Relaxed crystal structures

Y3Zr2Sb3 (P63/mcm), relaxed in PBEsol:
{"group": "P6_3/mcm", "cell": {"a": 8.705, "c": 5.933}, "sites": [["Y", "6g", 0.2505, 0, 0.25], ["Zr", "4d", "1/3", "2/3", 0], ["Sb", "6g", 0.6064, 0, 0.25]]}
